Relaxed structures from a DFT study of these cases:
- N in place of one Ni atom 1.4 Å below the Al-terminated NiAl(100) surface
- N in place of one Ni atom 4.3 Å below the Al-terminated NiAl(100) surface

They can include metastable forms, forms that only their symmetry keeps from distorting, and reference structures, such as a clean host or a free molecule. Many lattices were held, and may come from another functional. Learned potentials proposed many of the starting structures, and made any amorphous part.

A slab (40 Al, 1 N and 31 Ni atoms), relaxed in rev-vdW-DF2 with the first 24 atoms held:
72
Lattice="8.1419 0 0 0 8.1419 0 0 0 25" pbc="T T F"
Al 2.035 0 5.5
Al 6.106 0 5.5
Al 0 2.035 5.5
Al 4.071 2.035 5.5
Al 2.035 4.071 5.5
Al 6.106 4.071 5.5
Al 0 6.106 5.5
Al 4.071 6.106 5.5
Ni 0 0 6.939
Ni 4.071 0 6.939
Ni 2.035 2.035 6.939
Ni 6.106 2.035 6.939
Ni 0 4.071 6.939
Ni 4.071 4.071 6.939
Ni 2.035 6.106 6.939
Ni 6.106 6.106 6.939
Al 2.035 0 8.379
Al 6.106 0 8.379
Al 0 2.035 8.379
Al 4.071 2.035 8.379
Al 2.035 4.071 8.379
Al 6.106 4.071 8.379
Al 0 6.106 8.379
Al 4.071 6.106 8.379
Ni 0 0 9.829
Ni 2.036 2.035 9.836
Ni 6.106 2.035 9.835
Ni 0 4.071 9.832
Ni 4.071 4.071 9.829
Ni 2.036 6.107 9.836
Ni 6.106 6.107 9.835
Ni 4.071 0 9.856
Al 2.028 0 11.267
Al 6.114 0 11.267
Al 0 2.037 11.259
Al 4.071 2.043 11.267
Al 2.034 4.071 11.26
Al 6.107 4.071 11.259
Al 0 6.105 11.26
Al 4.071 6.099 11.267
Ni 0 0 12.686
Ni 4.071 0 12.653
Ni 2.024 2.047 12.696
Ni 6.118 2.047 12.696
Ni 0 4.071 12.698
Ni 4.071 4.071 12.686
Ni 2.024 6.095 12.696
Ni 6.118 6.095 12.696
Al 2.012 0 14.126
Al 6.129 0 14.126
Al 4.071 2.059 14.126
Al 4.071 6.083 14.126
Al 0 2.047 14.151
Al 2.024 4.071 14.151
Al 6.118 4.071 14.151
Al 0 6.095 14.151
Ni 4.07 0 15.487
Ni 2.07 2 15.638
Ni 6.071 2 15.639
Ni 2.071 6.142 15.638
Ni 6.071 6.142 15.638
Ni 8.14 0 15.808
Ni 4.072 4.07 15.809
Al 0 2.206 16.868
Al 1.865 4.071 16.868
Al 6.277 4.071 16.868
Al 0 5.936 16.868
Al 2.093 0 17.034
Al 6.047 0 17.036
Al 4.07 1.976 17.035
Al 4.07 6.164 17.034
N 0 4.071 17.501

A slab (40 Al, 1 N and 31 Ni atoms), relaxed in rev-vdW-DF2 with the first 24 atoms held:
72
Lattice="8.1419 0 0 0 8.1419 0 0 0 25" pbc="T T F"
Al 2.035 0 5.5
Al 6.106 0 5.5
Al 0 2.035 5.5
Al 4.071 2.035 5.5
Al 2.035 4.071 5.5
Al 6.106 4.071 5.5
Al 0 6.106 5.5
Al 4.071 6.106 5.5
Ni 0 0 6.939
Ni 4.071 0 6.939
Ni 2.035 2.035 6.939
Ni 6.106 2.035 6.939
Ni 0 4.071 6.939
Ni 4.071 4.071 6.939
Ni 2.035 6.106 6.939
Ni 6.106 6.106 6.939
Al 2.035 0 8.379
Al 6.106 0 8.379
Al 0 2.035 8.379
Al 4.071 2.035 8.379
Al 2.035 4.071 8.379
Al 6.106 4.071 8.379
Al 0 6.106 8.379
Al 4.071 6.106 8.379
Ni 0 0 9.833
Ni 4.071 0 9.848
Ni 2.021 2.021 9.843
Ni 6.122 2.02 9.843
Ni 0 4.071 9.848
Ni 4.071 4.071 9.82
Ni 2.021 6.121 9.843
Ni 6.121 6.121 9.843
Al 4.072 2.03 11.232
Al 2.03 4.071 11.233
Al 6.112 4.071 11.233
Al 4.071 6.112 11.233
Al 2.001 0 11.288
Al 6.142 0 11.288
Al 0 2 11.288
Al 0 6.141 11.288
Ni 4.071 0 12.674
Ni 2.089 2.089 12.681
Ni 6.053 2.089 12.681
Ni 0 4.07 12.674
Ni 4.071 4.07 12.659
Ni 2.089 6.053 12.681
Ni 6.053 6.052 12.681
Al 1.952 0 14.096
Al 6.19 0 14.097
Al 0 1.953 14.098
Al 4.071 2.051 14.146
Al 2.052 4.07 14.145
Al 6.091 4.069 14.145
Al 4.072 6.089 14.145
Al 0 6.191 14.095
N 0 0 14.169
Ni 0 4.076 15.481
Ni 4.071 8.139 15.481
Ni 2.072 2.072 15.64
Ni 6.071 2.071 15.64
Ni 2.073 6.069 15.637
Ni 6.069 6.069 15.637
Ni 4.071 4.069 15.657
Ni 8.141 0.009 16.164
Al 4.071 2.036 17.044
Al 0 2.18 17.018
Al 2.038 4.072 17.045
Al 6.105 4.072 17.044
Al 0.001 5.974 17.011
Al 4.071 6.102 17.045
Al 2.174 8.14 17.014
Al 5.967 8.14 17.016

A slab (40 Al, 1 N and 31 Ni atoms), relaxed in rev-vdW-DF2 with the first 24 atoms held:
72
Lattice="8.1419 0 0 0 8.1419 0 0 0 25" pbc="T T F"
Al 2.035 0 5.5
Al 6.106 0 5.5
Al 0 2.035 5.5
Al 4.071 2.035 5.5
Al 2.035 4.071 5.5
Al 6.106 4.071 5.5
Al 0 6.106 5.5
Al 4.071 6.106 5.5
Ni 0 0 6.939
Ni 4.071 0 6.939
Ni 2.035 2.035 6.939
Ni 6.106 2.035 6.939
Ni 0 4.071 6.939
Ni 4.071 4.071 6.939
Ni 2.035 6.106 6.939
Ni 6.106 6.106 6.939
Al 2.035 0 8.379
Al 6.106 0 8.379
Al 0 2.035 8.379
Al 4.071 2.035 8.379
Al 2.035 4.071 8.379
Al 6.106 4.071 8.379
Al 0 6.106 8.379
Al 4.071 6.106 8.379
Ni 0.007 0.007 9.767
Ni 2.024 2.024 9.843
Ni 4.059 4.059 9.808
Ni 6.119 6.119 9.825
Ni 6.142 1.982 9.874
Ni 8.133 4.103 9.863
Ni 1.982 6.142 9.874
Ni 4.103 8.133 9.863
Al 6.101 4.039 11.212
Al 4.039 6.101 11.211
Al 2.006 0.013 11.291
Al 0.013 2.006 11.291
Al 4.071 2.021 11.254
Al 2.021 4.071 11.254
Al 8.121 6.19 11.343
Al 6.19 8.121 11.343
Ni 2.063 2.063 12.691
Ni 6.064 2.095 12.687
Ni 4.055 4.056 12.669
Ni 8.137 4.054 12.683
Ni 5.872 5.872 12.708
Ni 2.095 6.064 12.687
Ni 4.054 8.137 12.683
N 7.254 7.254 12.764
Al 2.035 0.047 14.124
Al 0.047 2.034 14.123
Al 8.12 6.172 14.098
Al 6.172 8.12 14.097
Al 4.08 2.031 14.159
Al 6.063 4.016 14.192
Al 2.031 4.08 14.159
Al 4.016 6.063 14.192
Ni 6.204 1.933 15.542
Ni 8.098 4.148 15.542
Ni 1.933 6.202 15.542
Ni 4.149 8.099 15.543
Ni 2.083 2.083 15.677
Ni 6 6 15.704
Ni 0.103 0.102 15.777
Ni 4.022 4.024 15.751
Al 8.082 6.132 16.944
Al 6.134 8.082 16.943
Al 2.155 0.033 17.027
Al 4.151 1.969 17.013
Al 0.033 2.155 17.027
Al 6.099 3.963 17.031
Al 1.969 4.15 17.014
Al 3.962 6.1 17.033
